Relaxed structures: amorphous Zn54Ge30W16 oxide

A learned potential made each cell by melting and quenching, and DFT then relaxed it at 0 K.

A cell of the glass, with its volume free (Ge12O63W6Zn21), relaxed in r2SCAN+rVV10:
102
Lattice="11.0942 0 0 0 11.0942 0 0 0 11.0942" pbc="T T T"
W 5.426 2.228 0.084
Zn 8.141 6.275 0.067
Ge 4.199 10.198 0.071
O 2.514 10.559 0.052
Zn 1.911 1.347 0.201
Zn 10.206 1.382 0.256
O 7.756 9.032 0.613
O 3.847 1.748 0.762
O 5.627 3.937 0.823
O 0.711 5.727 0.762
O 3.663 6.095 0.94
O 6.439 6.592 0.963
Zn 11.03 3.962 1.14
O 9.6 7.046 1.096
O 6.503 1.356 1.175
Zn 5.979 8.461 1.231
W 9.366 9.262 1.299
O 9.407 11.06 1.335
O 0.573 2.134 1.441
Ge 5.172 5.494 1.498
O 4.993 10.089 1.639
Zn 2.103 6.371 2.018
O 0.27 9.27 2.231
Zn 5.861 0.371 2.704
O 8.189 2.631 2.949
Zn 9.746 6.546 2.925
O 10.324 4.339 3.041
O 2.466 8.011 2.971
O 9.038 8.623 3.031
Zn 8.96 0.95 3.193
Zn 0.875 1.502 3.207
O 1.961 4.915 3.24
O 2.277 11.085 3.21
O 5.217 5.485 3.252
O 8.075 5.621 3.501
O 6.477 8.091 3.506
W 1.523 9.432 3.493
O 7.523 10.733 3.509
O 10.617 0.36 3.914
Ge 8.679 3.904 3.98
Ge 6.521 6.389 3.984
O 5.237 1.187 4.277
Ge 7.653 9.197 4.343
O 10.965 6.389 4.352
W 0.719 4.59 4.455
O 1.269 2.787 4.626
Zn 3.673 0.333 4.684
O 0.64 9.253 5.085
O 3.205 9.464 5.112
O 7.376 3.8 5.311
O 9.945 3.755 5.387
Zn 6.666 0.905 5.505
Zn 10.523 7.81 5.529
O 8.709 8.44 5.579
Zn 10.232 10.989 5.646
O 6.388 6.448 5.713
O 8.536 1.295 5.79
O 6.855 9.916 5.919
O 1.385 5.13 6.004
O 2.632 0.453 6.33
Zn 1.684 2.089 6.415
Ge 7.106 5.045 6.506
Ge 9.474 2.512 6.607
W 2.813 9.657 6.925
O 10.972 1.604 6.95
O 5.59 1.166 7.222
O 8.662 5.467 7.191
O 2.632 7.884 7.178
Ge 8.048 9.431 7.225
O 9.646 10.222 7.283
Zn 1.41 6.492 7.398
O 10.779 7.354 7.377
O 2.862 3.191 7.545
Zn 4.892 2.821 7.622
O 5.889 4.449 7.572
O 4.358 9.864 7.902
Ge 9.326 6.785 8.123
O 1.416 10.077 8.065
O 8.964 3.007 8.19
O 8.046 7.956 8.245
Zn 10.862 0.195 8.353
Ge 5.645 10.997 8.414
O 7.214 10.34 8.567
O 1.298 5.168 8.785
W 2.671 4.097 9.139
Zn 5.656 4.941 9.445
O 3.836 5.594 9.382
O 4.496 3.155 9.59
Ge 8.285 3.353 9.763
O 9.826 6.311 9.763
O 6.898 2.287 9.852
O 7.509 4.955 9.92
O 5.049 0.341 10.065
O 0.274 0.492 10.126
Zn 1.101 9.708 10.091
O 1.462 7.734 10.215
O 1.91 3.141 10.401
Zn 3.317 7.208 10.37
O 4.624 8.591 10.613
Ge 11.042 7.037 10.895
O 10.436 8.874 10.878
O 9.518 3.174 10.991

A cell of the glass, with its volume free (Ge11O60W6Zn20), relaxed in r2SCAN+rVV10:
97
Lattice="10.8832 0 0 0 10.8832 0 0 0 10.8832" pbc="T T T"
O 8.05 2.631 0.084
Zn 3.112 7.255 0.152
Zn 5.691 1.184 0.265
O 7.536 5.621 0.304
O 1.555 2.921 0.489
Zn 0.059 6.965 0.453
O 5.439 3.266 0.818
Zn 6.029 6.751 0.82
O 9.7 8.36 0.782
O 10.164 5.188 0.966
W 8.23 9.288 1.069
O 1.733 6.322 1.202
O 9.73 1.48 1.34
Zn 1.021 4.505 1.42
O 6.494 8.588 1.633
Ge 8.581 5.276 1.661
O 1.769 0.077 1.854
O 6.76 1.077 1.901
Zn 0.663 1.664 1.853
Ge 8.205 2.144 1.983
O 4.039 7.62 1.998
Ge 5.335 3.996 2.385
O 8.054 3.837 2.526
O 5.906 5.629 2.605
O 3.547 4.331 2.671
Zn 2.958 6.226 2.724
O 8.498 9.878 2.704
O 8.578 6.67 2.788
Ge 5.152 8.615 2.838
O 0.97 3.306 3.036
O 4.177 10.09 3.057
Zn 5.211 1.017 3.172
O 3.259 1.595 3.348
W 2.346 10.542 3.51
Ge 2.588 3.187 3.661
O 1.614 8.855 3.675
O 8.687 1.723 3.843
O 5.665 2.907 3.762
O 0.474 0.564 3.88
O 0.081 6.487 4.307
O 6.019 8.14 4.282
Zn 6.369 6.165 4.414
Ge 9.23 6.794 4.443
Zn 7.549 9.446 4.492
O 6.264 0.121 4.576
O 2.835 6.659 4.589
Ge 1.37 7.533 4.895
Ge 7.402 1.352 5.032
O 9.132 8.445 5.064
O 2.608 0.01 5.267
W 10.261 0.978 5.268
O 2.773 3.805 5.3
O 8.111 5.807 5.337
Zn 5.236 3.243 5.642
O 8.588 0.185 5.779
O 10.578 2.618 5.783
O 5.509 5.146 5.847
Zn 3.619 5.615 6.015
O 6.968 2.386 6.347
Zn 1.325 3.435 6.518
O 1.127 8.19 6.481
O 0.124 10.853 6.506
Zn 10.261 9.041 6.616
O 0.486 5.167 6.949
Zn 3.041 0.751 6.969
O 4.277 2.301 7.017
Zn 7.149 5.23 7.042
O 3.322 6.531 7.62
O 1.641 2.029 7.798
O 6.497 7.114 7.804
Zn 2.591 8.262 7.87
O 6.73 10.05 7.946
Zn 7.076 1.169 8.017
O 9.106 8.436 7.991
O 3.551 10.063 7.981
O 8.716 5.076 8.221
W 10.484 5.17 8.492
W 7.407 8.511 8.486
O 8.825 1.416 8.607
Ge 4.648 2.962 8.607
O 5.814 4.341 8.61
Zn 4.812 6.124 8.671
O 5.675 1.716 9.294
O 0.217 3.707 9.305
O 3.177 3.403 9.426
O 0.091 6.623 9.398
W 1.619 2.17 9.684
Ge 3.589 10.111 9.765
O 2.539 8.69 9.912
O 2.704 0.773 10.025
O 0.107 1.139 10.017
Ge 9.22 1.404 10.289
O 7.368 8.325 10.265
Zn 6.776 4.011 10.351
O 4.681 6.395 10.489
O 8.37 10.693 10.829
O 4.904 10.298 10.853

A cell of the glass, with its volume free (Ge11O60W6Zn20), relaxed in r2SCAN+rVV10:
97
Lattice="10.7705 0 0 0 10.7705 0 0 0 10.7705" pbc="T T T"
Ge 10.164 7.856 0.025
O 9.6 0.89 0.136
Zn 2.499 1.874 0.268
Ge 5.96 2.078 0.324
O 4.333 1.602 0.437
Ge 0.127 10.745 0.846
O 9.018 6.752 0.885
Zn 7.149 7.88 0.897
O 10.46 9.076 1.245
O 3.256 5.22 1.344
Zn 1.774 6.488 1.312
W 9.707 4.975 1.5
O 7.002 1.898 1.742
O 5.721 7.005 1.801
O 1.952 2.724 2.038
O 7.889 4.62 2.033
O 2.341 8.091 2.02
O 7.844 9.102 2.297
O 0.844 0.317 2.395
O 9.866 3.264 2.428
O 0.322 5.671 2.366
Zn 4.172 7.89 2.351
Ge 3.093 3.918 2.51
Zn 7.271 0.107 2.764
Ge 8.187 2.755 2.831
O 4.728 3.324 2.78
Zn 6.786 6.017 3.044
O 4.056 9.818 2.954
Zn 1.315 9.258 3.073
Zn 0.552 2.033 3.335
O 8.788 1.147 3.38
Ge 8.626 8.537 3.794
O 5.907 0.72 4.097
O 2.572 4.631 4.065
O 8.193 6.872 4.125
O 10.375 8.58 4.113
O 7.264 3.256 4.242
Ge 5.559 3.657 4.291
O 3.69 7.334 4.309
O 5.623 5.414 4.503
W 4.387 10.656 4.466
O 3.187 1.115 4.864
O 7.885 9.695 4.909
O 1.8 9.374 5.088
Zn 9.066 0.658 5.236
O 0.123 1.899 5.177
O 9.752 4.414 5.2
W 2.817 6.104 5.16
Zn 9.458 6.141 5.53
O 1.259 6.848 5.665
O 5.037 2.982 5.766
O 4.784 9.598 5.942
W 0.378 8.79 6.049
Ge 10.024 3.033 6.202
O 10.212 10.225 6.25
Zn 6.759 9.236 6.346
Zn 5.761 5.925 6.378
O 8.544 2.058 6.509
Zn 6.731 2.49 6.638
O 3.801 5.776 6.585
O 9.661 7.643 6.636
Zn 3.656 1.882 6.737
O 2.398 3.336 6.866
O 6.423 7.534 7.309
O 6.712 4.461 7.355
Zn 3.537 9.426 7.549
O 5.415 1.49 7.738
O 2.701 0.425 7.813
O 10.629 3.411 7.815
O 1.26 8.995 7.835
O 7.532 10.306 7.852
O 1.182 5.639 8.094
Zn 8.375 7.729 8.252
O 10.45 0.709 8.378
W 1.751 3.967 8.39
O 3.742 7.644 8.537
Ge 1.219 0.002 8.616
Ge 6.106 0.202 8.669
Zn 1.906 7.233 8.832
Ge 5.501 7.769 8.933
O 5.006 9.642 8.854
O 8.415 5.899 9.047
W 7.193 4.627 9.086
O 8.198 3.18 9.291
O 3.241 4.342 9.318
Zn 8.917 10.609 9.256
O 9.581 8.729 9.415
Zn 10.064 2.443 9.549
O 5.712 5.984 9.482
O 1.329 2.621 9.708
O 6.941 8.282 9.848
O 6.819 0.827 10.146
O 0.866 7.007 10.442
O 1.514 10.692 10.411
O 6.031 3.769 10.511
Zn 4.463 5.037 10.633
O 10.226 4.346 10.741

A cell of the glass, with its volume free (Ge11O60W6Zn20), relaxed in r2SCAN+rVV10:
97
Lattice="10.7399 0 0 0 10.7399 0 0 0 10.7399" pbc="T T T"
O 0.853 4.992 0.15
O 3.984 0.802 0.178
Zn 0.075 8.883 0.232
Ge 9.878 1.192 0.384
W 9.841 5.343 0.426
O 5.472 7.749 0.392
O 8.23 1.62 0.792
O 1.928 9.453 1.061
O 9.918 10.305 1.086
O 0.154 2.364 1.212
O 3.448 3.494 1.153
O 6.641 5.261 1.275
Zn 7.989 9.878 1.355
O 0.215 7.352 1.508
W 4.033 1.882 1.6
Ge 6.484 6.99 1.624
Zn 2.011 4.541 1.771
Ge 1.959 7.74 1.78
O 7.926 7.947 1.791
O 9.376 5.343 2.127
O 2.814 6.278 2.203
O 5.641 2.038 2.369
O 2.846 1.195 2.716
Zn 7.466 1.768 2.769
Zn 9.52 7.443 2.838
Zn 1.473 10.478 2.841
Ge 10.611 2.535 2.946
O 7.676 10.615 3.089
O 0.862 3.94 3.216
O 5.821 6.916 3.278
O 8.939 2.859 3.399
O 1.885 8.558 3.43
Zn 4.077 6.045 3.607
O 0.166 0.96 3.651
O 4.441 9.474 3.691
Zn 8.525 4.594 3.927
O 9.847 8.904 4.129
O 3.61 4.307 4.185
Ge 8.328 9.735 4.422
O 8.686 6.474 4.457
O 6.764 4.845 4.679
Ge 6.898 6.711 4.822
W 3.249 9.038 4.842
Zn 1.806 4.384 4.877
Zn 5.214 3.694 5.035
O 6.427 2.09 5.084
O 3.518 7.186 5.135
O 7.134 8.548 5.078
O 2.252 10.556 5.091
Zn 0.935 1.169 5.412
Zn 10.195 7.391 5.566
O 0.306 5.476 5.732
O 8.225 0.055 5.819
O 1.427 2.873 6.035
O 9.054 2.437 6.39
O 6.164 6.606 6.446
O 1.222 8.411 6.401
O 4.182 9.412 6.472
W 7.363 1.705 6.573
Zn 4.268 6.138 6.605
Zn 3.011 2.707 6.925
O 4.302 4.168 6.87
O 9.443 8.583 6.999
Zn 7.405 9.213 6.969
O 0.003 0.443 7.051
Ge 10.477 4.868 7.284
O 6.258 0.222 7.392
Zn 7.054 5.11 7.363
O 6.667 3.124 7.482
O 8.914 5.642 7.528
W 0.496 9.44 7.652
Ge 4.535 10.602 7.68
O 3.844 1.409 7.989
Ge 9.924 1.794 8.043
O 3.327 6.884 8.111
O 10.62 3.412 8.268
O 8.273 1.254 8.443
O 0.735 5.91 8.389
Zn 8.925 7.39 8.526
O 7.13 8.26 8.641
O 1.962 9.934 8.562
Zn 4.91 3.663 8.686
O 4.57 9.52 9.14
O 6.252 5.329 9.15
O 10.582 8.592 9.153
W 2.331 6.047 9.294
O 3.204 4.526 9.465
O 10.63 1.073 9.555
Ge 6.057 8.856 9.869
Zn 7.032 1.309 9.995
O 5.944 2.904 10.269
Zn 2.949 10.041 10.258
O 8.664 4.11 10.436
O 9.169 6.759 10.365
Ge 6.852 4.408 10.484
O 2.368 7.268 10.625
O 6.791 10.228 10.647

A cell of the glass, with its volume free (Ge12O63W6Zn21), relaxed in r2SCAN+rVV10:
102
Lattice="11.0641 0 0 0 11.0641 0 0 0 11.0641" pbc="T T T"
Zn 0.613 6.177 0.075
W 5.841 0.269 0.204
Zn 0.551 2.872 0.197
O 4.087 10.362 0.203
O 4.848 6.846 0.514
Zn 3.507 8.349 0.498
Zn 6.243 3.207 0.596
O 9.789 2.94 0.692
O 4.901 1.801 0.886
O 1.402 4.459 0.932
O 9.909 6.058 0.965
O 9.857 8.924 0.992
O 1.895 7.286 1.158
O 7.474 7.545 1.235
Ge 0.324 0.034 1.45
O 1.349 1.466 1.36
Zn 3.213 1.547 1.63
O 6.601 10.618 1.624
Ge 9.177 7.478 1.736
Zn 9.783 4.394 1.888
O 6.902 4.52 1.903
Zn 6.132 6.368 1.966
O 1.426 9.915 2.17
O 10.012 0.285 2.449
Ge 1.875 4.241 2.587
O 7.244 1.969 2.664
Zn 8.045 0.271 2.787
Ge 2.285 7.234 2.839
O 3.525 8.533 2.787
O 3.101 3.041 2.959
O 3.637 0.289 3.153
Ge 7.375 3.535 3.319
O 0.261 4.103 3.288
O 2.59 5.628 3.418
O 9.552 7.447 3.394
W 2.617 10.033 3.647
O 5.329 6.366 3.696
O 9.01 4.071 3.765
Zn 4.406 3.398 4.236
O 1.445 8.027 4.223
Zn 10.367 10.961 4.371
O 8.53 10.43 4.474
O 6.226 3.813 4.604
O 1.21 10.939 4.562
O 9.924 1.781 4.933
W 10.493 3.418 4.96
Zn 8.734 7.663 5.038
O 7.541 6.128 5.225
W 5.782 5.831 5.348
O 3.412 9.662 5.284
O 5.924 10.65 5.266
O 1.234 3.061 5.381
O 4.192 4.678 5.655
Zn 1.807 1.251 5.849
Ge 0.977 7.462 5.876
Ge 7.545 10.356 5.944
Zn 2.406 4.505 6.169
O 0.929 5.723 6.181
O 10.417 7.983 6.185
Ge 4.499 10.662 6.246
O 5.175 7.175 6.333
O 3.683 1.174 6.387
O 9.932 4.09 6.497
O 7.845 8.705 6.471
O 2.123 8.051 7.046
O 0.34 0.958 7.068
O 7.711 0.399 7.238
O 6.534 4.857 7.241
Zn 3.997 7.795 7.699
Zn 10.734 5.358 7.794
Zn 9.273 8.298 7.762
O 4.561 9.792 7.769
O 2.788 3.563 7.901
Zn 3.804 2.036 8.211
O 8.971 6.278 8.224
O 10.828 9.739 8.562
W 7.49 5.237 8.658
Zn 1.464 8.617 8.739
W 0.285 0.588 8.794
O 3.816 6.088 8.763
O 2.121 10.888 8.818
Zn 7.94 10.75 8.938
O 8.42 3.775 9.033
Ge 2.642 4.74 9.194
O 9.57 0.882 9.251
O 0.953 5.185 9.299
O 6.429 6.763 9.335
O 4.637 0.871 9.374
Ge 3.741 10.37 9.379
O 0.915 2.087 9.571
O 3.287 8.619 9.599
O 8.686 8.939 9.572
O 0.258 7.697 9.955
O 6.392 10.017 10.027
O 6.275 4.521 10.159
Ge 4.95 5.768 10.184
Zn 8.82 2.365 10.281
Ge 10.317 9.086 10.344
Zn 7.074 8.219 10.527
O 3.692 4.415 10.572
O 7.096 1.502 10.688
O 0.165 10.63 10.811

A cell of the glass, with its volume free (Ge11O60W6Zn20), relaxed in r2SCAN+rVV10:
97
Lattice="10.78 0 0 0 10.78 0 0 0 10.78" pbc="T T T"
O 5.773 9.644 0.179
Ge 5.841 0.587 0.333
O 7.267 1.58 0.309
O 10.626 3.616 0.34
Ge 9.402 4.855 0.26
W 5.554 6.359 0.32
O 7.828 4.191 0.581
O 1.798 5.498 0.783
O 4.078 7.348 0.775
Ge 1.759 3.737 0.93
O 7.039 7.105 0.91
O 2.41 0.526 1.065
O 9.718 6.136 1.376
W 0.95 9.911 1.438
O 3.431 3.153 1.556
Zn 4.429 9.115 1.562
Zn 7.784 2.684 1.826
O 5.275 5.255 1.799
O 5.046 0.776 1.936
O 0.466 8.283 1.989
Ge 3.419 1.521 2.139
Zn 0.704 6.316 2.234
Zn 8.302 6.854 2.424
O 1.201 3.278 2.628
O 2.717 9.373 2.585
O 0.26 0.142 2.666
O 9.187 2.632 3.074
O 6.345 3.091 3.107
O 8.387 8.687 3.156
O 5.582 8.915 3.161
Ge 5.983 4.787 3.314
O 2.328 6.643 3.403
Ge 10.547 3.607 3.604
O 7.324 5.849 3.772
O 3.458 1.296 3.881
O 10.586 5.348 3.862
Ge 2.256 8.307 3.904
Zn 5.481 1.621 4.026
W 7.02 9.333 4.081
O 7.007 0.4 4.293
Zn 2.992 5.263 4.546
Zn 8.833 1.496 4.635
O 4.908 5.282 4.605
Zn 1.752 1.77 4.732
O 0.696 8.474 4.739
O 0.08 2.68 5.09
O 3.303 8.591 5.336
O 9.384 10.518 5.315
O 2.715 3.464 5.363
Zn 0.107 6.464 5.423
Zn 6.348 6.467 5.519
O 6.861 8.379 5.569
O 5.599 2.837 5.725
O 1.308 0.111 5.786
O 8.395 2.939 5.86
W 10.703 9.67 6.145
O 2.055 6.209 6.177
Ge 3.987 3.02 6.447
O 9.952 7.966 6.522
Ge 7.005 3.462 6.699
Zn 10.117 3.512 6.831
O 9.761 5.55 6.828
O 4.728 6.896 6.81
O 6.856 5.177 6.944
W 3.318 7.973 7.092
O 3.935 1.418 7.154
Zn 2.604 0.062 7.262
O 1.571 8.854 7.473
O 3.874 4.333 7.645
Ge 2.257 5.169 7.631
O 0.984 4.082 7.914
O 4.132 9.352 7.862
O 10.248 10.174 7.892
Zn 5.585 0.949 8.119
W 9.42 6.842 8.145
O 6.67 2.653 8.21
Zn 5.455 5.636 8.222
O 7.876 7.646 8.209
O 9.678 2.264 8.309
Zn 8.649 0.747 8.408
O 7.054 10.568 8.415
O 2.736 6.638 8.579
O 1.647 0.332 8.888
O 10.601 7.835 9.111
Zn 6.443 8.911 9.105
Ge 0.77 9.528 9.215
Zn 0.37 2.655 9.343
O 9.229 5.488 9.399
O 5.595 7.234 9.404
O 4.801 1.342 9.911
Zn 2.908 1.198 10.011
Zn 6.682 3.276 10.035
O 5.467 4.804 10.017
O 2.049 2.901 10.172
Zn 2.373 7.026 10.541
O 1.951 8.885 10.454
O 10.658 10.249 10.724
